Relaxed structures from a DFT study of Pd at the coincidence interface of Cu(111) with β-Si3N4(0001)

They can include metastable forms and reference structures, such as a clean host or a free molecule. Learned potentials proposed many of the starting structures, and made any amorphous part.

A periodic cell (Cu59N32PdSi24), relaxed in r2SCAN with the first 23 atoms held:
116
Lattice="7.5849 0 0 -3.7924 6.5687 0 0 0 25.8632" pbc="T T T"
N 2.398 0.211 22.353
N 6.218 1.977 22.353
Si 0.215 2.674 22.405
N 0.006 4.386 22.438
N 2.779 4.402 22.353
Si -1.581 5.061 22.405
Si 1.384 5.423 22.405
Si 2.376 1.151 23.797
Si 5.415 1.488 23.797
N 1.024 2.183 23.835
N 3.799 2.197 23.798
Si 3.604 3.951 23.797
N -2.411 4.607 23.835
N 1.406 6.37 23.835
Cu 0.073 2.855 25.473
Cu -1.353 5.094 25.473
Cu 1.299 5.21 25.473
Cu 3.699 0.677 25.832
Cu 5.165 2.87 25.832
Cu 2.532 3.043 25.832
Cu 1.276 0.68 25.851
Cu 6.373 0.77 25.851
Cu 3.747 5.14 25.851
Cu -0.003 4.381 1.67
Cu 1.256 2.206 1.944
Cu -2.519 4.377 1.948
Cu 1.252 6.56 1.948
Cu -0.002 0.003 2.007
Cu -1.226 2.21 1.969
Cu 3.789 2.192 1.983
Cu 2.487 4.409 1.964
Cu -1.272 6.523 1.962
Cu 2.505 1.449 4.007
Cu -0.01 1.467 4.027
Cu 5.052 1.458 4.013
Cu -1.264 3.662 3.983
Cu 1.228 3.657 3.974
Cu 3.774 3.658 4.011
Cu -2.538 5.83 4.027
Cu -0.013 5.817 3.979
Cu 2.505 5.84 4.026
Cu 2.494 2.916 6.05
Cu 1.23 0.724 6.079
Cu 3.766 0.721 6.052
Cu 6.299 0.728 6.081
Cu -0.027 2.923 6.074
Cu 5.036 2.922 6.063
Cu -1.285 5.103 6.076
Cu 1.233 5.101 6.068
Cu 3.768 5.11 6.076
Cu 2.482 0.008 8.133
Cu 5.011 0.006 8.107
Cu 1.225 2.176 8.123
Cu 3.757 2.184 8.109
Cu 6.281 2.18 8.149
Cu -0.034 4.375 8.138
Cu 2.501 4.354 8.122
Cu 5.016 4.384 8.129
Cu 3.752 6.562 8.155
Cu -0.037 1.492 10.24
Cu 2.502 1.488 10.209
Cu 4.99 1.478 10.221
Cu 1.183 3.605 10.172
Cu 3.795 3.612 10.214
Cu -1.302 3.662 10.166
Cu -2.528 5.848 10.229
Cu -0.086 5.83 10.158
Pd 2.439 5.798 10.292
Cu 3.796 0.644 12.243
Cu 1.196 0.882 12.246
Cu 2.444 2.995 12.242
Cu 6.261 0.656 12.303
Cu 5.141 2.976 12.26
Cu 3.986 5.117 12.265
N 0.013 4.401 13.494
N 2.442 0.17 13.649
Si 0.291 2.675 13.62
Si -1.623 5.023 13.616
Si 1.374 5.499 13.612
N 6.251 2.064 13.672
N 2.72 4.404 13.651
N 3.804 2.205 14.994
Si 2.427 1.155 15.075
Si 5.401 1.54 15.085
N 1.04 2.188 15.122
Si 3.582 3.923 15.076
N -2.414 4.611 15.122
N 1.411 6.388 15.12
N 0.01 4.393 16.521
N 2.404 0.231 16.551
N 6.212 1.977 16.559
Si 0.21 2.678 16.559
N 2.795 4.402 16.552
Si -1.575 5.079 16.558
Si 1.397 5.423 16.556
Si 2.416 1.172 18.004
Si 5.387 1.515 18.007
N 1.013 2.186 18.015
N 3.802 2.202 17.991
Si 3.603 3.918 18.003
N -2.402 4.625 18.013
N 1.417 6.362 18.014
N 2.394 0.227 19.458
N 6.213 1.967 19.461
Si 0.208 2.675 19.472
N 0.008 4.389 19.471
N 2.796 4.405 19.458
Si -1.576 5.074 19.471
Si 1.392 5.419 19.471
Si 2.41 1.171 20.91
Si 5.383 1.508 20.91
N 1.011 2.187 20.925
N 3.799 2.198 20.931
Si 3.605 3.915 20.909
N -2.401 4.619 20.924
N 1.41 6.357 20.925

A periodic cell (Cu59N32PdSi24), relaxed in r2SCAN with the first 23 atoms held:
116
Lattice="7.5849 0 0 -3.7924 6.5687 0 0 0 25.8632" pbc="T T T"
N 2.398 0.211 22.353
N 6.218 1.977 22.353
Si 0.215 2.674 22.405
N 0.006 4.386 22.438
N 2.779 4.402 22.353
Si -1.581 5.061 22.405
Si 1.384 5.423 22.405
Si 2.376 1.151 23.797
Si 5.415 1.488 23.797
N 1.024 2.183 23.835
N 3.799 2.197 23.798
Si 3.604 3.951 23.797
N -2.411 4.607 23.835
N 1.406 6.37 23.835
Cu 0.073 2.855 25.473
Cu -1.353 5.094 25.473
Cu 1.299 5.21 25.473
Cu 3.699 0.677 25.832
Cu 5.165 2.87 25.832
Cu 2.532 3.043 25.832
Cu 1.276 0.68 25.851
Cu 6.373 0.77 25.851
Cu 3.747 5.14 25.851
Cu 0 4.387 1.669
Cu 1.26 2.21 1.948
Cu -2.515 4.383 1.949
Cu 1.255 6.566 1.949
Cu 0 0.008 2.006
Cu -1.224 2.215 1.97
Cu 3.792 2.197 1.984
Cu 2.491 4.414 1.966
Cu -1.27 6.53 1.965
Cu -0.004 1.476 4.029
Cu 2.514 1.461 4.014
Cu 5.057 1.468 4.017
Cu -1.258 3.673 3.982
Cu 1.235 3.669 3.98
Cu 3.78 3.668 4.013
Cu -2.535 5.843 4.031
Cu -0.007 5.829 3.98
Cu 2.511 5.851 4.026
Cu 1.241 0.748 6.083
Cu 3.777 0.736 6.065
Cu 6.305 0.743 6.083
Cu -0.019 2.938 6.074
Cu 2.503 2.936 6.062
Cu 5.043 2.938 6.064
Cu -1.278 5.121 6.071
Cu 1.242 5.122 6.073
Cu 3.771 5.125 6.08
Cu 2.492 0.027 8.135
Cu 5.039 0.019 8.135
Cu 1.238 2.199 8.133
Cu 3.767 2.204 8.12
Cu 6.29 2.197 8.148
Cu -0.037 4.402 8.122
Cu 2.511 4.397 8.15
Cu 5.021 4.402 8.123
Cu 7.556 0.015 8.15
Cu -0.058 1.456 10.233
Cu 2.53 1.471 10.219
Cu 5.011 1.469 10.222
Cu 3.805 3.646 10.221
Cu -1.33 3.682 10.161
Cu -2.54 5.859 10.226
Cu -0.044 5.877 10.155
Cu 2.508 5.863 10.238
Pd 1.197 3.665 10.282
Cu 1.19 0.877 12.24
Cu 3.949 5.121 12.248
Cu 3.797 0.635 12.255
Cu 6.249 0.608 12.257
Cu 2.528 2.935 12.321
Cu 5.156 2.977 12.258
N 0.013 4.389 13.492
N 2.431 0.156 13.648
Si 0.289 2.662 13.612
Si -1.624 5.008 13.613
Si 1.37 5.492 13.615
N 6.255 2.041 13.655
N 2.724 4.407 13.662
N 3.802 2.199 14.986
Si 2.424 1.145 15.073
Si 5.403 1.531 15.075
N 1.039 2.181 15.119
Si 3.585 3.92 15.081
N -2.411 4.6 15.122
N 1.407 6.382 15.121
N 0.012 4.387 16.521
N 2.403 0.226 16.551
N 6.211 1.972 16.552
Si 0.209 2.672 16.556
N 2.796 4.398 16.555
Si -1.573 5.073 16.557
Si 1.397 5.418 16.557
Si 2.415 1.168 18.002
Si 5.387 1.512 18.003
N 1.012 2.182 18.013
N 3.802 2.198 17.988
Si 3.604 3.914 18.005
N -2.401 4.621 18.013
N 1.417 6.359 18.014
N 2.394 0.225 19.458
N 6.213 1.965 19.458
Si 0.208 2.672 19.47
N 0.009 4.387 19.47
N 2.797 4.403 19.459
Si -1.576 5.071 19.471
Si 1.393 5.417 19.471
Si 2.41 1.17 20.909
Si 5.384 1.507 20.909
N 1.011 2.186 20.925
N 3.8 2.197 20.93
Si 3.605 3.914 20.91
N -2.4 4.617 20.924
N 1.411 6.356 20.924

A periodic cell (Cu59N32PdSi24), relaxed in r2SCAN with the first 23 atoms held:
116
Lattice="7.5849 0 0 -3.7924 6.5687 0 0 0 25.8632" pbc="T T T"
N 2.398 0.211 22.353
N 6.218 1.977 22.353
Si 0.215 2.674 22.405
N 0.006 4.386 22.438
N 2.779 4.402 22.353
Si -1.581 5.061 22.405
Si 1.384 5.423 22.405
Si 2.376 1.151 23.797
Si 5.415 1.488 23.797
N 1.024 2.183 23.835
N 3.799 2.197 23.798
Si 3.604 3.951 23.797
N -2.411 4.607 23.835
N 1.406 6.37 23.835
Cu 0.073 2.855 25.473
Cu -1.353 5.094 25.473
Cu 1.299 5.21 25.473
Cu 3.699 0.677 25.832
Cu 5.165 2.87 25.832
Cu 2.532 3.043 25.832
Cu 1.276 0.68 25.851
Cu 6.373 0.77 25.851
Cu 3.747 5.14 25.851
Cu 0.01 4.387 1.669
Cu 1.27 2.211 1.946
Cu -2.506 4.384 1.943
Cu 1.265 6.566 1.946
Cu 0.009 0.009 2.007
Cu -1.211 2.216 1.961
Cu 3.803 2.198 1.982
Cu 2.501 4.415 1.964
Cu -1.259 6.529 1.964
Cu 0.014 1.478 4.024
Cu 2.532 1.462 4.008
Cu 5.079 1.469 4.008
Cu -1.238 3.673 3.972
Cu 1.256 3.67 3.975
Cu 3.799 3.671 4.008
Cu -2.515 5.841 4.024
Cu 0.014 5.828 3.977
Cu 2.53 5.851 4.028
Cu 1.267 0.741 6.071
Cu 3.807 0.734 6.05
Cu 6.335 0.743 6.084
Cu 0.008 2.942 6.061
Cu 2.53 2.939 6.052
Cu 5.073 2.939 6.052
Cu -1.249 5.117 6.06
Cu 1.27 5.119 6.075
Cu 3.801 5.128 6.08
Cu 2.53 0.004 8.108
Cu 5.074 0.02 8.13
Cu -1.256 2.201 8.138
Cu 1.255 2.209 8.095
Cu 3.817 2.212 8.084
Cu -2.523 4.403 8.121
Cu 0.008 4.396 8.129
Cu 2.547 4.399 8.149
Cu 0.01 0.018 8.167
Cu -0.025 1.507 10.247
Pd 2.55 1.506 10.213
Cu 5.088 1.476 10.21
Cu -1.248 3.686 10.165
Cu 1.245 3.698 10.169
Cu 3.843 3.688 10.213
Cu -2.513 5.836 10.24
Cu 0.031 5.829 10.163
Cu 2.527 5.842 10.242
Cu 5.148 2.979 12.245
Cu 3.824 0.606 12.274
Cu 6.255 0.614 12.255
Cu 1.166 0.865 12.288
Cu 2.443 3.003 12.274
Cu 3.942 5.118 12.258
N -0.001 4.386 13.494
Si 0.271 2.661 13.624
Si -1.637 5.008 13.618
Si 1.353 5.496 13.619
N 2.432 0.152 13.658
N 6.235 2.044 13.656
N 2.703 4.404 13.661
N 3.789 2.198 14.991
Si 2.415 1.144 15.078
Si 5.388 1.532 15.079
N 1.026 2.178 15.124
Si 3.569 3.916 15.08
N -2.427 4.599 15.124
N 1.397 6.383 15.126
N 0.001 4.387 16.522
N 2.393 0.224 16.554
N 6.2 1.973 16.554
Si 0.199 2.672 16.56
N 2.784 4.396 16.556
Si -1.584 5.072 16.558
Si 1.387 5.418 16.56
Si 2.408 1.167 18.004
Si 5.379 1.512 18.005
N 1.005 2.181 18.015
N 3.794 2.197 17.991
Si 3.596 3.913 18.005
N -2.409 4.62 18.015
N 1.41 6.359 18.016
N 2.388 0.224 19.459
N 6.208 1.965 19.46
Si 0.203 2.672 19.472
N 0.004 4.386 19.471
N 2.791 4.402 19.461
Si -1.581 5.07 19.472
Si 1.388 5.417 19.473
Si 2.407 1.17 20.91
Si 5.381 1.507 20.91
N 1.009 2.185 20.925
N 3.797 2.197 20.931
Si 3.603 3.914 20.91
N -2.403 4.617 20.925
N 1.408 6.356 20.926

A periodic cell (Cu59N32PdSi24), relaxed in r2SCAN with the first 23 atoms held:
116
Lattice="7.5849 0 0 -3.7924 6.5687 0 0 0 25.8632" pbc="T T T"
N 2.398 0.211 22.353
N 6.218 1.977 22.353
Si 0.215 2.674 22.405
N 0.006 4.386 22.438
N 2.779 4.402 22.353
Si -1.581 5.061 22.405
Si 1.384 5.423 22.405
Si 2.376 1.151 23.797
Si 5.415 1.488 23.797
N 1.024 2.183 23.835
N 3.799 2.197 23.798
Si 3.604 3.951 23.797
N -2.411 4.607 23.835
N 1.406 6.37 23.835
Cu 0.073 2.855 25.473
Cu -1.353 5.094 25.473
Cu 1.299 5.21 25.473
Cu 3.699 0.677 25.832
Cu 5.165 2.87 25.832
Cu 2.532 3.043 25.832
Cu 1.276 0.68 25.851
Cu 6.373 0.77 25.851
Cu 3.747 5.14 25.851
Cu 0.007 4.384 1.669
Cu 1.266 2.208 1.943
Cu -2.509 4.381 1.943
Cu 1.261 6.563 1.946
Cu 0.006 0.005 2.004
Cu -1.216 2.213 1.964
Cu 3.8 2.195 1.979
Cu 2.496 4.412 1.961
Cu -1.263 6.525 1.961
Cu 0.009 1.472 4.021
Cu 2.526 1.453 3.999
Cu 5.07 1.463 4.008
Cu -1.245 3.669 3.975
Cu 1.247 3.663 3.971
Cu 3.793 3.664 4.001
Cu -2.52 5.836 4.022
Cu 0.005 5.822 3.976
Cu 2.523 5.844 4.02
Cu 2.524 2.921 6.036
Cu 1.266 0.732 6.069
Cu 3.794 0.726 6.051
Cu 6.327 0.733 6.069
Cu 0 2.933 6.065
Cu 5.062 2.932 6.051
Cu -1.258 5.111 6.073
Cu 1.259 5.109 6.063
Cu 3.796 5.116 6.064
Cu 0.005 0.002 8.13
Cu 2.526 0.009 8.146
Cu 5.061 0.006 8.108
Cu 1.262 2.191 8.1
Cu 3.788 2.192 8.096
Cu 6.31 2.192 8.125
Cu -0.004 4.389 8.138
Cu 2.536 4.368 8.105
Cu 5.046 4.392 8.124
Cu 2.527 5.771 10.141
Cu -0.007 1.491 10.172
Cu 2.508 1.5 10.184
Cu 5.007 1.467 10.168
Cu 1.239 3.648 10.15
Cu 3.806 3.63 10.198
Cu -1.269 3.675 10.161
Cu 0.022 5.845 10.186
Cu -2.508 5.854 10.23
Pd 6.196 0.53 12.213
Cu 3.677 0.731 12.225
Cu 1.168 0.9 12.237
Cu 2.425 3.002 12.234
Cu 5.145 2.974 12.249
Cu 3.967 5.082 12.234
N 0.016 4.422 13.479
Si 0.271 2.687 13.624
Si -1.628 5.025 13.613
Si 1.394 5.496 13.627
N 2.402 0.173 13.651
N 6.224 2.114 13.693
N 2.718 4.38 13.657
N 3.788 2.197 15.007
Si 2.406 1.155 15.078
Si 5.386 1.542 15.092
N 1.024 2.195 15.123
Si 3.579 3.914 15.082
N -2.42 4.608 15.119
N 1.406 6.389 15.128
N 0.002 4.395 16.522
N 2.388 0.231 16.553
N 6.201 1.978 16.565
Si 0.198 2.679 16.562
N 2.789 4.401 16.556
Si -1.584 5.079 16.557
Si 1.391 5.421 16.562
Si 2.407 1.172 18.005
Si 5.379 1.515 18.012
N 1.006 2.188 18.016
N 3.795 2.2 17.996
Si 3.597 3.916 18.006
N -2.408 4.623 18.014
N 1.411 6.362 18.019
N 2.388 0.227 19.459
N 6.209 1.967 19.464
Si 0.204 2.675 19.474
N 0.004 4.389 19.473
N 2.792 4.405 19.461
Si -1.581 5.073 19.471
Si 1.388 5.418 19.474
Si 2.408 1.171 20.91
Si 5.381 1.507 20.912
N 1.01 2.187 20.926
N 3.797 2.198 20.933
Si 3.603 3.915 20.91
N -2.403 4.618 20.925
N 1.408 6.357 20.927

A periodic cell (Cu59N32PdSi24), relaxed in r2SCAN with the first 23 atoms held:
116
Lattice="7.5849 0 0 -3.7924 6.5687 0 0 0 25.8632" pbc="T T T"
N 2.398 0.211 22.353
N 6.218 1.977 22.353
Si 0.215 2.674 22.405
N 0.006 4.386 22.438
N 2.779 4.402 22.353
Si -1.581 5.061 22.405
Si 1.384 5.423 22.405
Si 2.376 1.151 23.797
Si 5.415 1.488 23.797
N 1.024 2.183 23.835
N 3.799 2.197 23.798
Si 3.604 3.951 23.797
N -2.411 4.607 23.835
N 1.406 6.37 23.835
Cu 0.073 2.855 25.473
Cu -1.353 5.094 25.473
Cu 1.299 5.21 25.473
Cu 3.699 0.677 25.832
Cu 5.165 2.87 25.832
Cu 2.532 3.043 25.832
Cu 1.276 0.68 25.851
Cu 6.373 0.77 25.851
Cu 3.747 5.14 25.851
Cu 0.004 4.371 1.669
Cu 1.264 2.195 1.947
Cu -2.514 4.368 1.947
Cu 1.258 6.549 1.943
Cu -1.22 2.199 1.967
Cu 3.795 2.181 1.982
Cu 2.495 4.399 1.966
Cu -1.266 6.511 1.958
Cu -3.789 6.563 2.006
Cu 0.003 1.449 4.027
Cu 2.52 1.43 4.008
Cu 5.064 1.438 4.012
Cu -1.252 3.642 3.977
Cu 1.243 3.639 3.977
Cu 3.787 3.639 4.01
Cu -2.527 5.814 4.023
Cu 0.001 5.798 3.972
Cu 2.517 5.822 4.024
Cu 1.252 0.699 6.075
Cu 3.787 0.69 6.054
Cu 6.317 0.699 6.08
Cu -0.01 2.897 6.07
Cu 2.514 2.892 6.051
Cu 5.054 2.893 6.059
Cu -1.266 5.074 6.06
Cu 1.251 5.077 6.067
Cu 3.785 5.085 6.072
Cu 1.247 2.145 8.115
Cu 3.776 2.145 8.107
Cu 6.305 2.14 8.148
Cu -0.018 4.342 8.126
Cu 2.525 4.346 8.13
Cu 5.04 4.343 8.113
Cu -1.286 6.527 8.122
Cu 1.258 6.532 8.126
Cu 3.777 6.531 8.155
Cu 1.221 3.618 10.128
Cu -0.014 1.439 10.246
Cu 2.501 1.39 10.162
Cu 5.014 1.408 10.207
Cu -1.277 3.611 10.166
Cu 3.802 3.585 10.177
Cu -2.539 5.769 10.205
Cu -0.012 5.784 10.156
Cu 2.5 5.781 10.23
Cu 3.785 0.594 12.238
Cu 6.235 0.575 12.233
Cu 1.153 0.653 12.231
Pd 2.327 2.859 12.241
Cu 5.137 2.915 12.248
Cu 3.917 5.019 12.237
N -0.023 4.405 13.511
N 6.284 2.016 13.633
Si 0.304 2.692 13.615
Si -1.655 5.019 13.622
Si 1.33 5.51 13.631
N 2.435 0.158 13.664
N 2.698 4.453 13.686
N 3.806 2.217 14.983
Si 2.429 1.162 15.073
Si 5.408 1.546 15.067
N 1.039 2.194 15.122
Si 3.568 3.932 15.087
N -2.428 4.609 15.13
N 1.383 6.403 15.131
N 6.21 1.982 16.549
N 0.004 4.398 16.524
N 2.399 0.237 16.55
Si 0.207 2.683 16.558
N 2.784 4.41 16.562
Si -1.58 5.085 16.558
Si 1.387 5.432 16.562
Si 2.413 1.176 18.003
Si 5.384 1.522 18.001
N 1.01 2.19 18.015
N 3.799 2.208 17.988
Si 3.599 3.923 18.007
N -2.406 4.63 18.015
N 1.412 6.37 18.019
N 2.392 0.231 19.458
N 6.21 1.971 19.459
Si 0.206 2.679 19.472
N 0.007 4.393 19.472
N 2.794 4.409 19.462
Si -1.578 5.077 19.471
Si 1.391 5.424 19.473
Si 2.409 1.173 20.91
Si 5.383 1.51 20.909
N 1.01 2.188 20.925
N 3.799 2.2 20.931
Si 3.605 3.917 20.909
N -2.401 4.62 20.924
N 1.41 6.36 20.928

A periodic cell (Cu60N32PdSi24), relaxed in r2SCAN with the first 23 atoms held:
117
Lattice="7.5849 0 0 -3.7924 6.5687 0 0 0 25.8632" pbc="T T T"
N 2.398 0.211 22.353
N 6.218 1.977 22.353
Si 0.215 2.674 22.405
N 0.006 4.386 22.438
N 2.779 4.402 22.353
Si -1.581 5.061 22.405
Si 1.384 5.423 22.405
Si 2.376 1.151 23.797
Si 5.415 1.488 23.797
N 1.024 2.183 23.835
N 3.799 2.197 23.798
Si 3.604 3.951 23.797
N -2.411 4.607 23.835
N 1.406 6.37 23.835
Cu 0.073 2.855 25.473
Cu -1.353 5.094 25.473
Cu 1.299 5.21 25.473
Cu 3.699 0.677 25.832
Cu 5.165 2.87 25.832
Cu 2.532 3.043 25.832
Cu 1.276 0.68 25.851
Cu 6.373 0.77 25.851
Cu 3.747 5.14 25.851
Cu -0.005 4.366 1.654
Cu -1.224 2.198 1.94
Cu 1.257 2.192 1.92
Cu 2.483 4.396 1.935
Cu 5.063 4.362 1.927
Cu -1.274 6.504 1.939
Cu 1.25 6.543 1.914
Cu 3.784 2.177 1.96
Cu 3.789 6.558 1.982
Cu -1.264 3.636 3.932
Cu 1.232 3.628 3.932
Cu -0.012 5.787 3.93
Cu -0.007 1.44 3.969
Cu 2.503 1.424 3.975
Cu 5.047 1.428 3.952
Cu 3.765 3.628 3.97
Cu -2.545 5.805 3.983
Cu 2.5 5.803 3.959
Cu 1.221 0.693 6.021
Cu 3.77 0.685 5.991
Cu 6.302 0.66 5.96
Cu -0.016 2.877 5.988
Cu 2.497 2.875 6.03
Cu 5.029 2.878 5.975
Cu -1.29 5.069 5.992
Cu 1.239 5.052 5.998
Cu 3.746 5.072 6.006
Cu 6.292 2.043 7.937
Cu -0.036 4.313 8
Cu 4.973 4.348 7.983
Cu -1.325 6.548 8.028
Cu 1.265 6.509 7.995
Cu 1.223 2.132 8.097
Cu 3.772 2.133 8.075
Cu 2.487 4.317 8.119
Cu 3.755 6.498 8.099
Cu -1.412 3.404 9.776
Cu 0.009 5.847 9.898
Cu 5.009 1.336 10.131
Cu 1.147 3.602 10.143
Cu -2.526 5.769 10.139
Cu -0.032 1.372 10.181
Cu 2.498 1.444 10.182
Cu 3.75 3.565 10.182
Cu 2.49 5.741 10.22
Pd -0.86 4.533 11.731
Cu 3.788 0.501 12.184
Cu 6.273 0.551 12.232
Cu 1.203 0.827 12.242
Cu 5.01 2.706 12.201
Cu 2.385 2.978 12.237
Cu 4.001 5.045 12.218
N 2.441 0.237 13.722
N 6.282 2.002 13.66
Si 0.306 2.648 13.661
N 0.053 4.407 13.716
N 2.776 4.399 13.655
Si 1.44 5.511 13.654
Si -1.583 5.125 13.79
N 3.841 2.22 15.044
Si 2.455 1.198 15.139
Si 5.435 1.541 15.096
Si 3.591 3.924 15.105
N 1.059 2.204 15.172
N -2.416 4.626 15.188
N 1.447 6.395 15.156
N 2.424 0.243 16.593
N 6.229 1.993 16.578
Si 0.222 2.695 16.596
N 0.018 4.41 16.572
N 2.796 4.403 16.575
Si -1.562 5.095 16.619
Si 1.408 5.434 16.587
Si 2.428 1.184 18.038
Si 5.398 1.528 18.021
N 1.027 2.197 18.044
N 3.813 2.211 18.016
Si 3.604 3.922 18.024
N -2.404 4.634 18.047
N 1.43 6.376 18.036
N 2.401 0.231 19.48
N 6.22 1.978 19.475
Si 0.214 2.685 19.491
N 0.011 4.398 19.489
N 2.794 4.409 19.472
Si -1.572 5.08 19.497
Si 1.396 5.427 19.485
Si 2.414 1.177 20.923
Si 5.384 1.512 20.916
N 1.018 2.191 20.936
N 3.802 2.202 20.938
Si 3.605 3.916 20.917
N -2.403 4.618 20.934
N 1.412 6.364 20.934

A slab (Cu59N32PdSi24), relaxed in r2SCAN with the first 23 atoms held:
116
Lattice="7.5849 0 0 -3.7924 6.5687 0 0 0 37.65" pbc="T T F"
N 2.398 0.211 15.464
N 6.218 1.977 15.464
Si 0.215 2.674 15.516
N 0.006 4.386 15.549
N 2.779 4.402 15.464
Si -1.581 5.061 15.516
Si 1.384 5.423 15.516
Si 2.376 1.151 16.909
Si 5.415 1.488 16.909
N 1.024 2.183 16.947
N 3.798 2.197 16.91
Si 3.604 3.951 16.909
N -2.411 4.607 16.947
N 1.406 6.37 16.947
Cu 0.073 2.856 18.585
Cu -1.353 5.094 18.585
Cu 1.298 5.21 18.585
Cu 3.698 0.677 18.944
Cu 5.165 2.87 18.944
Cu 2.532 3.043 18.944
Cu 1.276 0.68 18.962
Cu 6.373 0.77 18.962
Cu 3.747 5.14 18.962
N 0.006 4.386 6.495
N 2.367 0.26 6.711
N 6.191 1.925 6.711
N 2.837 4.405 6.711
Si -0.025 2.71 6.965
Si 1.473 5.197 6.965
Si -1.43 5.251 6.965
Si 2.404 1.184 8.115
Si 5.373 1.495 8.115
Si 3.619 3.911 8.115
N 3.798 2.197 8.157
N 1.031 2.269 8.217
N -2.34 4.557 8.217
N 1.327 6.332 8.217
N 2.35 0.248 9.639
N 6.21 1.916 9.639
N 0.006 4.386 9.643
N 2.835 4.426 9.639
Si 0.184 2.659 9.694
Si -1.579 5.096 9.694
Si 1.413 5.404 9.694
Si 2.412 1.171 11.1
Si 5.38 1.509 11.1
N 1.013 2.193 11.13
N 3.799 2.197 11.111
Si 3.603 3.911 11.1
N -2.397 4.611 11.13
N 1.402 6.355 11.13
N 2.387 0.226 12.562
N 6.211 1.959 12.562
Si 0.203 2.672 12.587
N 0.006 4.386 12.588
N 2.797 4.405 12.562
Si -1.577 5.072 12.587
Si 1.392 5.414 12.587
Si 2.409 1.169 14.016
Si 5.383 1.508 14.016
N 1.01 2.185 14.037
N 3.799 2.197 14.043
Si 3.603 3.913 14.016
N -2.403 4.617 14.037
N 1.41 6.357 14.037
Cu 0.005 4.387 20.654
Cu -1.216 2.214 20.942
Cu 1.266 2.209 20.925
Cu -2.511 4.382 20.927
Cu 2.494 4.416 20.939
Cu -1.266 6.528 20.939
Cu 1.258 6.567 20.929
Cu 0.004 0.008 20.983
Cu 3.796 2.196 20.957
Cu 0.003 1.476 23.008
Cu 2.522 1.459 22.987
Cu 5.066 1.471 22.989
Cu -1.25 3.669 22.96
Cu 1.246 3.668 22.954
Cu 3.783 3.668 22.986
Cu -2.525 5.841 23.006
Cu -0.001 5.829 22.96
Cu 2.521 5.848 23.006
Cu 3.793 0.734 25.036
Cu 2.518 2.928 25.038
Cu 5.055 2.936 25.035
Cu 1.255 5.117 25.049
Cu 1.257 0.739 25.061
Cu 6.32 0.736 25.061
Cu 0 2.936 25.051
Cu -1.263 5.113 25.052
Cu 3.792 5.122 25.06
Cu 2.519 0.009 27.104
Cu 5.048 0.008 27.109
Cu 7.575 0.012 27.137
Cu -1.271 2.204 27.099
Cu 1.252 2.201 27.114
Cu 3.785 2.199 27.095
Cu -2.534 4.394 27.112
Cu -0.01 4.39 27.129
Cu 2.518 4.395 27.103
Cu 2.505 1.461 29.136
Cu 5.062 1.463 29.136
Cu 3.783 3.677 29.134
Cu -0.008 1.509 29.189
Cu -1.262 3.67 29.188
Cu 1.237 3.672 29.18
Cu -2.511 5.838 29.184
Cu -0.012 5.834 29.189
Cu 2.49 5.825 29.189
Cu 1.296 0.735 31.145
Cu 3.761 0.779 31.136
Cu 2.555 2.912 31.118
Cu 5.004 2.925 31.133
Cu 3.822 5.086 31.144
Pd 6.323 0.725 31.258
